Relaxed point defects in CaHo2Te2Se2 (P2/m)

Each is one defect in a periodic cell, named by the atoms that it adds and removes. Nearby atoms may have rearranged, and its site needn't be the most stable one. Unless it was free, the lattice is the bulk crystal's, which may come from another functional.

One Se vacancy (Ca8Ho16Se15Te16, charge +1, atomic moments summing to 0.4 μB), relaxed in r2SCAN+rVV10:
55
Lattice="-4.5744 8.3074 -6.9174 -4.5744 -8.3074 -6.9174 -14.5019 0 0.1607" pbc="T T T"
Te -11.714 0.027 -12.152
Te -19.055 0.012 -12.064
Se -15.351 -2.07 -11.885
Se -8.079 -2.066 -11.929
Se -15.364 2.076 -11.877
Ho -17.725 -2.084 -10.28
Ho -10.483 -2.07 -10.337
Ho -6.811 -0.094 -10.288
Ho -14.123 -0.009 -10.323
Ho -17.754 2.081 -10.263
Ho -10.571 2.073 -10.28
Ho -6.809 4.251 -10.283
Se -12.881 -2.074 -8.745
Se -20.148 2.076 -8.657
Se -12.893 2.079 -8.734
Se -20.114 -2.085 -8.622
Te -9.215 0.029 -8.551
Te -9.221 4.125 -8.554
Te -16.473 -4.148 -8.451
Te -9.228 -4.149 -8.529
Te -16.472 0 -8.47
Te -16.466 4.153 -8.465
Ca -11.851 -4.156 -6.848
Ca -19.074 -4.103 -6.784
Ca -11.832 -0.009 -6.838
Ca -11.835 4.163 -6.835
Ca -19.074 8.26 -6.78
Ca -19.047 0.016 -6.735
Ca -19.044 4.139 -6.738
Te -7.135 -4.181 -5.229
Te -7.165 -0.004 -5.236
Te -7.159 4.157 -5.232
Te -14.487 -4.164 -5.149
Te -14.431 0.005 -5.145
Te -14.436 4.15 -5.149
Se -10.774 -2.076 -4.962
Se -3.504 -2.089 -5.011
Se -10.776 2.075 -4.956
Se -3.514 2.078 -5.016
Ho -2.29 0.026 -3.454
Ho -2.289 4.129 -3.454
Ho -9.552 -4.144 -3.405
Ho -13.151 -2.078 -3.361
Ho -5.909 -2.075 -3.42
Ho -9.525 0.005 -3.391
Ho -5.92 2.073 -3.412
Ho -9.529 4.15 -3.395
Ho -13.16 2.082 -3.343
Se -8.306 -2.083 -1.827
Se -8.315 2.08 -1.816
Se -15.537 -2.065 -1.7
Se -15.536 2.076 -1.7
Te -4.648 -0.004 -1.608
Te -11.903 -0.002 -1.537
Ca -7.275 0.005 0.064

One Te vacancy (Ca8Ho16Se16Te15, charge +2), relaxed in r2SCAN+rVV10:
55
Lattice="-4.5744 8.3074 -6.9174 -4.5744 -8.3074 -6.9174 -14.5019 0 0.1607" pbc="T T T"
Te -18.93 0 -12.118
Te -11.708 -0.001 -12.106
Se -15.329 -2.087 -11.857
Se -8.13 -2.031 -11.868
Se -8.127 2.028 -11.867
Se -15.328 2.088 -11.857
Ho -10.613 -2.263 -10.52
Ho -10.611 2.261 -10.519
Ho -21.143 -0.001 -10.353
Ho -14.121 -0.001 -10.291
Ho -21.35 -4.151 -10.203
Ho -17.695 -2.095 -10.241
Ho -17.694 2.094 -10.241
Ho -21.351 4.149 -10.204
Se -12.809 -2.059 -8.752
Se -12.808 2.058 -8.753
Se -20.138 -2.034 -8.654
Se -20.137 2.032 -8.655
Te -9.259 -4.039 -8.553
Te -9.259 4.039 -8.551
Te -16.453 -4.158 -8.421
Te -16.448 -0.001 -8.438
Te -16.45 4.155 -8.417
Ca -11.846 -4.161 -6.833
Ca -19.049 -4.128 -6.767
Ca -19.048 4.129 -6.767
Ca -11.847 4.161 -6.832
Ca -19.042 0.001 -6.741
Ca -11.97 0.001 -6.748
Te -7.228 -4.056 -5.311
Te -7.203 0 -5.278
Te -7.229 4.054 -5.313
Te -14.429 -4.161 -5.128
Te -14.467 -0.002 -5.117
Te -14.429 4.159 -5.128
Se -10.794 -2.063 -4.96
Se -3.521 -2.082 -4.998
Se -10.793 2.061 -4.96
Se -3.522 2.082 -4.997
Ho -9.572 -4.115 -3.371
Ho -5.911 -2.047 -3.411
Ho -9.551 0 -3.373
Ho -2.287 -0.001 -3.426
Ho -5.912 2.046 -3.41
Ho -9.57 4.116 -3.369
Ho -13.18 -2.081 -3.309
Ho -13.181 2.079 -3.311
Se -8.298 -2.068 -1.813
Se -8.299 2.068 -1.812
Se -15.56 -2.094 -1.698
Se -15.559 2.092 -1.697
Te -4.628 0 -1.577
Te -11.898 0 -1.519
Ca -7.2 0.001 0.068
Ca -14.482 0 0.157

One Ca vacancy (Ca7Ho16Se16Te16, charge -2), loosely relaxed in r2SCAN+rVV10:
55
Lattice="-4.5744 8.3074 -6.9174 -4.5744 -8.3074 -6.9174 -14.5019 0 0.1607" pbc="T T T"
Te -18.99 0.001 -12.08
Te -11.732 0.001 -12.15
Se -15.354 -2.08 -11.859
Se -8.078 -2.106 -11.909
Se -15.354 2.081 -11.859
Se -8.078 2.108 -11.908
Ho -10.465 -2.054 -10.393
Ho -10.466 2.055 -10.391
Ho -21.407 0.001 -10.297
Ho -14.056 0.001 -10.321
Ho -17.75 -2.071 -10.247
Ho -17.75 2.072 -10.246
Se -12.869 -2.084 -8.724
Se -12.87 2.086 -8.723
Se -20.119 -2.074 -8.643
Se -20.12 2.074 -8.645
Te -9.248 -4.152 -8.535
Te -16.467 -4.148 -8.452
Te -16.464 0 -8.457
Te -9.226 0.001 -8.535
Te -16.469 4.149 -8.454
Te -9.248 4.154 -8.533
Ca -19.077 -4.261 -6.762
Ca -11.821 -4.15 -6.842
Ca -19.078 0.001 -6.765
Ca -11.821 0 -6.838
Ca -11.821 4.152 -6.841
Ca -19.077 4.265 -6.762
Te -7.184 -4.147 -5.236
Te -14.425 -0.001 -5.156
Te -7.182 0 -5.219
Te -7.185 4.148 -5.238
Te -14.394 -4.154 -5.147
Te -14.394 4.154 -5.147
Se -10.776 -2.088 -4.956
Se -3.532 -2.068 -5.042
Se -10.776 2.089 -4.956
Se -3.532 2.072 -5.043
Ho -9.534 -4.153 -3.38
Ho -5.9 -2.08 -3.436
Ho -9.595 0.001 -3.357
Ho -5.9 2.082 -3.437
Ho -9.534 4.154 -3.38
Ho -16.79 -4.153 -3.307
Ho -13.182 -2.045 -3.293
Ho -13.182 2.045 -3.291
Ho -16.789 4.155 -3.306
Ho -16.739 0.002 -3.231
Se -15.571 -2.11 -1.781
Se -8.293 -2.076 -1.819
Se -15.571 2.112 -1.778
Se -8.292 2.078 -1.819
Te -4.66 0.001 -1.616
Te -11.915 -0.001 -1.52
Ca -7.246 0.001 0.079

One Ho vacancy (Ca8Ho15Se16Te16, charge -3), relaxed in r2SCAN+rVV10:
55
Lattice="-4.5744 8.3074 -6.9174 -4.5744 -8.3074 -6.9174 -14.5019 0 0.1607" pbc="T T T"
Ca -16.42 0 -13.716
Ca -23.539 -0.002 -13.547
Te -11.749 -0.001 -12.152
Te -18.966 -0.003 -12.071
Se -8.146 -2.193 -11.99
Se -8.147 2.188 -11.993
Se -15.334 -2.089 -11.858
Se -15.332 2.087 -11.859
Ho -14.11 -4.143 -10.299
Ho -17.821 -2.036 -10.265
Ho -10.401 -2.03 -10.333
Ho -14.108 -0.002 -10.299
Ho -17.82 2.032 -10.267
Ho -10.403 2.03 -10.333
Ho -14.113 4.14 -10.297
Ho -21.356 -4.053 -10.217
Ho -21.364 4.05 -10.218
Se -12.887 -2.092 -8.738
Se -12.886 2.089 -8.737
Se -20.073 -2.188 -8.604
Se -20.073 2.188 -8.606
Te -16.463 -4.151 -8.479
Te -9.234 -4.175 -8.523
Te -16.475 -0.002 -8.452
Te -9.252 0 -8.521
Te -16.464 4.15 -8.477
Te -9.236 4.175 -8.52
Ca -4.68 0.002 -7.044
Ca -11.801 -0.003 -6.88
Ca -19.075 -4.154 -6.759
Ca -11.823 -4.156 -6.838
Ca -19.075 4.153 -6.76
Ca -11.823 4.153 -6.838
Te -7.186 -4.154 -5.2
Te -14.415 -4.134 -5.159
Te -7.195 -0.001 -5.228
Te -14.412 4.132 -5.161
Te -7.182 4.152 -5.198
Te -14.407 0 -5.146
Se -3.523 -2.048 -5.029
Se -3.524 2.048 -5.027
Se -10.787 -2.073 -4.941
Se -10.787 2.071 -4.939
Ho -5.894 -2.08 -3.444
Ho -9.536 -0.001 -3.38
Ho -5.895 2.076 -3.443
Ho -13.176 -2.083 -3.32
Ho -16.788 -0.001 -3.3
Ho -13.177 2.082 -3.319
Se -8.284 -2.075 -1.822
Se -8.283 2.072 -1.822
Se -15.547 -2.049 -1.736
Se -15.547 2.044 -1.733
Te -4.665 -0.001 -1.613
Te -11.882 -0.002 -1.536

One interstitial Se atom (Ca8Ho16Se17Te16, charge -2), loosely relaxed in r2SCAN+rVV10:
57
Lattice="-4.5744 8.3074 -6.9174 -4.5744 -8.3074 -6.9174 -14.5019 0 0.1607" pbc="T T T"
Ca -16.235 0.006 -13.638
Te -18.903 -0.081 -12.05
Te -11.798 -0.003 -12.059
Se -8.166 2.086 -12.061
Se -8.139 -2.078 -12.023
Se -15.278 -2.078 -11.709
Se -15.232 2.007 -11.676
Ho -21.336 0.024 -10.374
Ho -10.464 -2.072 -10.321
Ho -10.47 2.103 -10.327
Ho -17.715 -2.08 -10.178
Ho -14.082 -4.142 -10.081
Ho -14.081 -0.015 -10.075
Ho -17.669 1.987 -10.074
Ho -14.148 4.144 -10.108
Se -20.198 -2.073 -8.731
Se -20.195 2.096 -8.748
Te -9.133 -4.161 -8.583
Se -12.743 -2.077 -8.569
Te -9.118 0.015 -8.591
Se -12.785 2.091 -8.603
Te -9.149 4.161 -8.578
Se -12.965 6.227 -8.509
Te -16.6 4.262 -8.444
Te -16.486 -4.104 -8.29
Te -16.491 -0.066 -8.285
Ca -4.811 -4.17 -6.973
Ca -4.823 0.021 -6.968
Ca -4.725 4.17 -7.003
Ca -11.576 -4.201 -6.743
Ca -11.554 0.047 -6.744
Ca -11.673 4.135 -6.719
Se -15.66 -2.07 -5.314
Te -14.102 0.534 -5.254
Te -14.117 -4.688 -5.234
Te -7.32 -4.176 -5.121
Se -4.127 -2.075 -5.092
Te -7.334 0.026 -5.124
Se -3.595 2.072 -5.141
Te -14.346 4.236 -5.127
Te -7.216 4.16 -5.14
Se -10.741 -2.079 -4.857
Se -10.652 2.146 -4.76
Ho -16.732 -4.01 -3.666
Ho -13.37 -2.079 -3.67
Ho -16.728 -0.146 -3.672
Ho -5.9 2.046 -3.407
Ho -16.769 4.126 -3.441
Ho -6.07 -2.072 -3.251
Ho -9.575 0.007 -3.181
Ho -13.102 2.168 -3.172
Se -15.619 -2.075 -1.781
Se -15.621 2.054 -1.833
Te -4.564 0.001 -1.661
Se -8.215 2.064 -1.684
Te -12.037 -0.101 -1.532
Ca -0.157 -0.016 -0.087

One interstitial Se atom (Ca8Ho16Se17Te16, charge -1, atomic moments summing to 0.7 μB), loosely relaxed in r2SCAN+rVV10:
57
Lattice="-4.5744 8.3074 -6.9174 -4.5744 -8.3074 -6.9174 -14.5019 0 0.1607" pbc="T T T"
Ca -16.222 0.014 -13.643
Te -18.897 -0.014 -12.069
Te -11.792 -0.002 -12.06
Se -8.163 2.088 -12.058
Se -8.132 -2.074 -12.027
Se -15.271 -2.076 -11.721
Se -15.241 2.03 -11.684
Ho -21.34 0.023 -10.372
Ho -10.456 -2.08 -10.326
Ho -10.474 2.106 -10.326
Ho -17.713 -2.069 -10.208
Ho -14.067 -4.142 -10.101
Ho -14.073 -0.013 -10.095
Ho -17.661 2.004 -10.083
Ho -14.134 4.146 -10.108
Se -20.185 -2.076 -8.756
Se -20.185 2.103 -8.753
Te -9.113 -4.161 -8.582
Se -12.747 -2.074 -8.579
Te -9.117 0.014 -8.595
Se -12.79 2.083 -8.602
Te -9.15 4.159 -8.562
Se -12.95 6.235 -8.509
Te -16.588 4.251 -8.426
Te -16.497 -4.101 -8.328
Te -16.496 -0.052 -8.302
Ca -4.806 -4.177 -6.988
Ca -4.825 0.034 -6.987
Ca -4.718 4.165 -6.984
Ca -11.554 -4.179 -6.762
Ca -11.556 0.034 -6.752
Ca -11.664 4.137 -6.724
Se -15.849 -2.165 -5.343
Te -14.137 -4.566 -5.232
Te -14.132 0.401 -5.233
Te -7.215 4.159 -5.152
Te -7.312 -4.161 -5.127
Se -4.118 -2.058 -5.097
Te -7.316 0.018 -5.115
Se -3.583 2.057 -5.141
Te -14.334 4.207 -5.142
Se -10.749 -2.078 -4.833
Se -10.659 2.134 -4.77
Ho -16.781 -4.055 -3.587
Ho -16.746 -0.14 -3.622
Ho -13.325 -2.071 -3.544
Ho -16.773 4.125 -3.451
Ho -5.894 2.06 -3.409
Ho -6.076 -2.077 -3.24
Ho -9.567 0.013 -3.186
Ho -13.097 2.144 -3.192
Se -15.619 -2.082 -1.771
Se -15.611 2.051 -1.843
Te -4.561 0.001 -1.665
Se -8.212 2.071 -1.684
Te -12.014 -0.079 -1.5
Ca -0.152 -0.01 -0.078

One interstitial Te atom (Ca8Ho16Se16Te17, charge -2), loosely relaxed in r2SCAN+rVV10:
57
Lattice="-4.5744 8.3074 -6.9174 -4.5744 -8.3074 -6.9174 -14.5019 0 0.1607" pbc="T T T"
Ca -16.276 0.016 -13.643
Te -11.781 0 -12.074
Se -8.128 -2.079 -12.004
Te -18.929 -0.069 -12.047
Se -8.15 2.081 -12.033
Se -15.283 -2.077 -11.748
Se -15.258 2.029 -11.706
Ho -10.469 -2.076 -10.323
Ho -21.333 0.015 -10.332
Ho -10.473 2.107 -10.323
Ho -17.716 -2.075 -10.21
Ho -14.084 -4.146 -10.129
Ho -14.086 -0.011 -10.127
Ho -17.68 1.996 -10.058
Ho -14.145 4.143 -10.14
Se -20.174 -2.074 -8.703
Se -20.19 2.088 -8.705
Te -9.143 -4.156 -8.565
Se -12.763 -2.076 -8.602
Te -9.135 0.011 -8.58
Se -12.804 2.086 -8.621
Te -9.158 4.148 -8.541
Se -12.998 6.229 -8.513
Te -16.581 4.256 -8.433
Te -16.475 -4.1 -8.349
Te -16.475 -0.058 -8.343
Ca -4.699 4.167 -6.981
Ca -4.755 -4.161 -6.941
Ca -4.758 0.01 -6.933
Ca -11.615 -4.192 -6.77
Ca -11.593 0.042 -6.766
Ca -11.71 4.132 -6.724
Te -15.636 -2.076 -5.607
Te -14.143 -4.716 -5.209
Te -14.124 0.557 -5.223
Te -7.2 4.155 -5.158
Te -7.303 -4.16 -5.122
Te -7.304 0.006 -5.119
Se -3.574 2.071 -5.115
Te -14.369 4.229 -5.12
Se -4.121 -2.081 -5.002
Se -10.753 -2.08 -4.881
Se -10.671 2.13 -4.787
Ho -16.743 -4.042 -3.604
Ho -13.32 -2.077 -3.614
Ho -16.734 -0.12 -3.606
Ho -5.9 2.051 -3.401
Ho -16.766 4.132 -3.403
Ho -6.077 -2.074 -3.194
Ho -9.573 0.012 -3.215
Ho -13.111 2.161 -3.153
Se -15.596 -2.079 -1.794
Se -15.614 2.062 -1.789
Se -8.234 2.068 -1.701
Te -4.578 0.01 -1.63
Te -12.014 -0.094 -1.518
Ca -0.13 -0.017 -0.067

One interstitial Te atom (Ca8Ho16Se16Te17, charge -1, atomic moments summing to 0.7 μB), loosely relaxed in r2SCAN+rVV10:
57
Lattice="-4.5744 8.3074 -6.9174 -4.5744 -8.3074 -6.9174 -14.5019 0 0.1607" pbc="T T T"
Ca -16.257 0.024 -13.652
Te -18.912 -0.011 -12.055
Te -11.783 0 -12.074
Se -8.119 -2.074 -12.011
Se -8.148 2.089 -12.033
Se -15.277 -2.07 -11.753
Se -15.252 2.036 -11.704
Ho -10.455 -2.073 -10.326
Ho -21.34 0.017 -10.341
Ho -10.478 2.099 -10.322
Ho -17.718 -2.077 -10.235
Ho -14.073 -4.146 -10.145
Ho -14.075 -0.013 -10.13
Ho -17.664 2.008 -10.072
Ho -14.131 4.142 -10.134
Se -20.164 -2.074 -8.732
Se -20.181 2.099 -8.721
Te -9.123 -4.158 -8.579
Se -12.759 -2.079 -8.601
Te -9.122 0.011 -8.581
Se -12.802 2.079 -8.615
Te -9.17 4.152 -8.535
Se -12.988 6.235 -8.504
Te -16.49 -4.123 -8.399
Te -16.569 4.241 -8.409
Te -16.492 -0.048 -8.344
Ca -4.748 -4.161 -6.955
Ca -4.798 0.038 -6.96
Ca -4.695 4.168 -6.964
Ca -11.563 -4.171 -6.783
Ca -11.576 0.03 -6.769
Ca -11.702 4.132 -6.726
Te -15.847 -2.216 -5.587
Te -14.112 -4.585 -5.216
Te -14.132 0.404 -5.218
Te -7.195 4.158 -5.158
Te -7.292 -4.157 -5.125
Te -7.314 0.02 -5.118
Se -3.567 2.06 -5.12
Te -14.363 4.202 -5.144
Se -4.154 -2.025 -5.028
Se -10.745 -2.075 -4.847
Se -10.668 2.122 -4.796
Ho -16.76 -0.113 -3.559
Ho -16.792 -4.081 -3.521
Ho -13.277 -2.073 -3.503
Ho -5.895 2.053 -3.404
Ho -16.769 4.13 -3.419
Ho -6.097 -2.068 -3.195
Ho -9.561 0.02 -3.208
Ho -13.112 2.139 -3.202
Se -15.602 -2.08 -1.776
Se -15.603 2.058 -1.809
Se -8.223 2.083 -1.699
Te -4.569 0.006 -1.627
Te -12.002 -0.067 -1.498
Ca -0.129 -0.009 -0.057

Se in place of one Ca atom (Ca7Ho16Se17Te16, charge -2), loosely relaxed in r2SCAN+rVV10:
56
Lattice="-4.5744 8.3074 -6.9174 -4.5744 -8.3074 -6.9174 -14.5019 0 0.1607" pbc="T T T"
Se -10.036 0.408 -12.565
Te -12.405 -0.472 -12.408
Te -18.93 -0.01 -12.081
Se -22.407 -2.221 -11.812
Se -15.363 -2.071 -11.815
Se -15.366 2.083 -11.819
Se -22.29 2.23 -11.756
Ho -10.419 -1.936 -10.63
Ho -10.414 2.058 -10.453
Ho -21.381 -0.009 -10.355
Ho -14.056 -4.144 -10.293
Ho -17.774 -2.101 -10.23
Ho -17.758 2.092 -10.242
Ho -14.191 0.011 -10.11
Se -12.79 -2.072 -8.75
Se -12.792 2.064 -8.769
Te -9.275 -4.071 -8.639
Se -20.123 -2.098 -8.643
Te -9.216 -0.011 -8.599
Se -20.116 2.07 -8.64
Te -9.236 4.15 -8.581
Te -16.425 -4.151 -8.458
Te -16.421 4.143 -8.451
Te -16.541 -0.009 -8.388
Ca -4.643 -0.015 -6.918
Ca -11.77 -8.294 -6.839
Ca -19.037 -4.313 -6.765
Ca -11.782 -4.142 -6.843
Ca -11.745 -0.014 -6.842
Ca -19.025 4.22 -6.78
Ca -11.78 4.155 -6.834
Te -7.199 -4.206 -5.298
Te -7.213 -0.01 -5.25
Te -7.168 4.093 -5.301
Te -14.362 -0.007 -5.183
Te -14.344 4.131 -5.157
Te -14.346 -4.117 -5.136
Se -3.517 -2.078 -5.068
Se -3.508 2.046 -5.072
Se -10.728 2.092 -4.961
Se -10.734 -2.088 -4.949
Ho -5.907 -2.102 -3.503
Ho -5.892 2.11 -3.491
Ho -9.51 -4.155 -3.39
Ho -13.141 -2.035 -3.28
Ho -16.711 -0.004 -3.292
Ho -9.568 0.003 -3.346
Ho -13.134 2.037 -3.306
Ho -16.766 4.107 -3.297
Ho -16.73 -4.08 -3.249
Se -8.254 -2.086 -1.823
Te -4.688 0.014 -1.755
Se -15.526 2.072 -1.817
Se -8.253 2.086 -1.824
Se -15.511 -2.047 -1.743
Te -11.873 0.007 -1.512

Se in place of one Ca atom (Ca7Ho16Se17Te16, charge -4), loosely relaxed in r2SCAN+rVV10:
56
Lattice="-4.5744 8.3074 -6.9174 -4.5744 -8.3074 -6.9174 -14.5019 0 0.1607" pbc="T T T"
Te -11.79 -0.006 -12.186
Se -8.176 -2 -11.978
Te -18.974 -0.011 -11.969
Se -8.179 1.98 -11.978
Se -15.391 -2.089 -11.874
Se -15.391 2.072 -11.874
Ho -10.513 -2.041 -10.418
Ho -14.087 -0.008 -10.358
Ho -6.941 -0.008 -10.408
Ho -10.514 2.023 -10.411
Ho -17.746 -2.115 -10.202
Ho -17.743 2.097 -10.201
Se -5.917 -5.778 -8.807
Se -5.921 5.754 -8.805
Se -12.912 -2.085 -8.742
Se -12.915 2.065 -8.739
Te -9.277 -4.09 -8.58
Se -20.123 -2.013 -8.645
Se -20.122 1.993 -8.65
Te -9.28 4.071 -8.579
Te -9.307 -0.014 -8.504
Te -16.444 -4.139 -8.351
Te -16.416 -0.009 -8.447
Te -16.447 4.124 -8.348
Ca -4.619 -4.17 -6.899
Ca -11.823 -4.144 -6.862
Ca -11.821 4.126 -6.861
Ca -4.619 4.148 -6.898
Ca -11.944 -0.01 -6.791
Ca -18.945 -0.009 -6.732
Te -7.038 -0.012 -5.3
Te -7.233 -4.152 -5.234
Te -7.235 4.133 -5.238
Te -14.3 -4.067 -5.04
Se -3.488 -2.101 -5.026
Te -14.449 -0.008 -5.012
Se -3.49 2.084 -5.025
Te -14.302 4.047 -5.043
Se -10.864 -2.093 -4.914
Se -10.863 2.075 -4.916
Ho -9.479 -0.01 -3.6
Ho -16.834 -4.289 -3.477
Ho -5.847 -2.105 -3.455
Ho -5.849 2.087 -3.452
Ho -16.831 4.27 -3.476
Ho -9.576 -4.137 -3.376
Ho -9.575 4.123 -3.377
Ho -13.23 -1.896 -2.913
Ho -2.02 -0.011 -2.946
Ho -13.224 1.884 -2.915
Se -8.218 -2.147 -1.885
Se -8.222 2.132 -1.885
Te -4.735 -0.011 -1.576
Te -11.245 -0.009 -1.447
Se -14.295 -0.013 -1.151
Ca -7.392 -0.008 0.003

Se in place of one Ca atom (Ca7Ho16Se17Te16, charge -3, atomic moments summing to 0.7 μB), relaxed in r2SCAN+rVV10:
56
Lattice="-4.5744 8.3074 -6.9174 -4.5744 -8.3074 -6.9174 -14.5019 0 0.1607" pbc="T T T"
Te -11.788 -0.005 -12.179
Se -8.166 -2.026 -11.965
Te -18.961 -0.011 -11.976
Se -8.166 2.007 -11.961
Se -15.386 -2.096 -11.86
Se -15.388 2.08 -11.862
Ho -10.515 -2.045 -10.413
Ho -6.939 -0.01 -10.416
Ho -10.515 2.029 -10.405
Ho -14.085 -0.008 -10.345
Ho -17.746 -2.114 -10.2
Ho -17.746 2.096 -10.2
Se -5.911 -5.868 -8.801
Se -5.906 5.848 -8.802
Se -12.913 -2.09 -8.736
Se -12.915 2.072 -8.734
Te -9.291 -4.106 -8.566
Se -20.13 -2.032 -8.646
Se -20.132 2.008 -8.646
Te -9.289 4.088 -8.565
Te -9.298 -0.011 -8.515
Te -16.454 -4.158 -8.358
Te -16.43 -0.009 -8.442
Te -16.455 4.134 -8.357
Ca -4.621 -4.18 -6.894
Ca -11.841 -4.149 -6.853
Ca -11.838 4.134 -6.852
Ca -4.619 4.156 -6.898
Ca -11.922 -0.01 -6.814
Ca -18.97 -0.011 -6.738
Te -7.076 -0.01 -5.297
Te -7.233 -4.148 -5.227
Te -7.231 4.127 -5.232
Te -14.335 -4.085 -5.056
Te -14.337 4.065 -5.057
Se -3.496 -2.086 -5.015
Te -14.443 -0.011 -5.042
Se -3.498 2.066 -5.017
Se -10.865 -2.089 -4.912
Se -10.866 2.072 -4.911
Ho -9.475 -0.008 -3.584
Ho -16.837 -4.272 -3.431
Ho -9.574 -4.139 -3.372
Ho -5.859 -2.099 -3.447
Ho -5.858 2.082 -3.446
Ho -9.57 4.123 -3.373
Ho -16.838 4.254 -3.432
Ho -13.225 -1.954 -3.008
Ho -2.047 -0.009 -3.044
Ho -13.223 1.937 -3.01
Se -8.253 -2.103 -1.868
Se -8.254 2.086 -1.87
Te -4.702 -0.007 -1.593
Te -11.333 -0.022 -1.425
Se -14.054 -0.001 -1.147
Ca -7.313 -0.009 0.044

Se in place of one Ho atom (Ca8Ho15Se17Te16, charge -1), loosely relaxed in r2SCAN+rVV10:
56
Lattice="-4.5744 8.3074 -6.9174 -4.5744 -8.3074 -6.9174 -14.5019 0 0.1607" pbc="T T T"
Ca -16.368 -0.047 -13.712
Ca -23.611 0.035 -13.643
Te -11.881 0.133 -12.182
Te -18.965 -0.025 -12.05
Se -8.106 -2.072 -11.949
Se -22.405 2.075 -11.91
Se -15.33 -2.09 -11.814
Se -15.322 2.031 -11.823
Se -11.314 2.481 -10.957
Ho -6.934 0.059 -10.395
Ho -6.918 4.086 -10.386
Ho -17.747 -2.098 -10.251
Ho -10.462 -1.974 -10.297
Ho -21.351 -4.145 -10.213
Ho -17.741 2.063 -10.235
Ho -13.9 3.937 -10.242
Ho -14.144 0.022 -10.101
Se -12.852 -2.108 -8.694
Te -9.275 -4.152 -8.6
Se -20.133 -2.1 -8.649
Te -9.288 0.13 -8.646
Se -20.125 2.076 -8.629
Te -9.317 4.064 -8.628
Te -16.436 -4.176 -8.457
Te -16.435 4.128 -8.463
Te -16.562 -0.054 -8.393
Se -13.285 1.956 -8.283
Ca -4.628 -0.023 -6.914
Ca -11.803 -4.179 -6.788
Ca -11.745 -0.017 -6.831
Ca -11.802 4.06 -6.828
Ca -19.033 4.155 -6.774
Ca -18.959 -4.194 -6.739
Te -7.258 -3.781 -5.526
Te -7.185 4.265 -5.279
Te -7.217 -0.017 -5.244
Te -14.402 -4.162 -5.127
Te -14.402 -0.039 -5.106
Te -14.423 4.127 -5.114
Se -3.511 -2.073 -5.016
Se -3.526 2.062 -5.026
Se -10.749 -2.139 -4.883
Se -10.743 2.042 -4.897
Ho -5.932 2.094 -3.476
Ho -9.516 4.149 -3.374
Ho -13.136 -2.115 -3.309
Ho -5.85 -2.082 -3.349
Ho -9.544 -0.069 -3.337
Ho -16.746 -0.022 -3.294
Ho -13.144 2.044 -3.323
Se -8.259 -2.141 -1.796
Se -8.268 2.049 -1.815
Se -15.557 -2.086 -1.705
Se -15.548 2.079 -1.704
Te -4.652 0.053 -1.638
Te -11.882 -0.024 -1.499

Se in place of one Ho atom (Ca8Ho15Se17Te16, charge -3), relaxed in r2SCAN+rVV10:
56
Lattice="-4.5744 8.3074 -6.9174 -4.5744 -8.3074 -6.9174 -14.5019 0 0.1607" pbc="T T T"
Ca -9.121 0.008 -13.713
Te -18.833 0.403 -12.776
Te -11.811 0 -12.107
Se -8.221 -2.156 -11.945
Se -8.153 2.127 -11.914
Se -15.386 -2.103 -11.791
Se -15.375 2.072 -11.782
Se -19.921 -0.28 -10.615
Ho -6.904 -4.028 -10.336
Ho -17.883 -2.018 -10.258
Ho -10.461 -2.043 -10.291
Ho -18.006 1.945 -10.279
Ho -10.43 2.034 -10.294
Ho -14.134 4.127 -10.253
Ho -6.908 4.09 -10.329
Ho -14.12 -4.17 -10.242
Ho -14.15 0.003 -10.218
Se -12.921 -2.104 -8.676
Se -12.907 2.078 -8.681
Te -9.282 -4.194 -8.491
Te -16.519 -4.145 -8.48
Se -5.653 -2.333 -8.54
Te -9.256 -0.011 -8.515
Se -20.174 2.334 -8.457
Te -16.542 4.096 -8.512
Te -9.281 4.196 -8.485
Te -16.534 0.007 -8.437
Ca -4.764 0.009 -7.065
Ca -4.578 4.229 -6.882
Ca -11.863 -4.195 -6.784
Ca -4.548 -4.247 -6.839
Ca -11.771 -0.016 -6.85
Ca -11.855 4.146 -6.808
Ca -11.491 8.249 -6.824
Te -7.224 -4.188 -5.182
Te -14.401 0.011 -5.208
Te -7.244 0 -5.203
Te -14.48 4.201 -5.182
Te -7.237 4.163 -5.183
Te -14.497 -4.101 -5.145
Se -3.552 -2.048 -5.041
Se -3.546 2.078 -5.04
Se -10.805 -2.1 -4.911
Se -10.8 2.075 -4.907
Ho -5.918 -2.101 -3.466
Ho -5.904 2.094 -3.467
Ho -16.754 0.012 -3.392
Ho -13.227 2.107 -3.354
Ho -13.222 -2.108 -3.335
Ho -9.562 -0.023 -3.336
Se -8.278 -2.075 -1.802
Se -15.575 2.046 -1.754
Se -8.273 2.032 -1.791
Se -15.579 -2.009 -1.74
Te -4.574 0.003 -1.708
Te -11.997 -0.005 -1.602
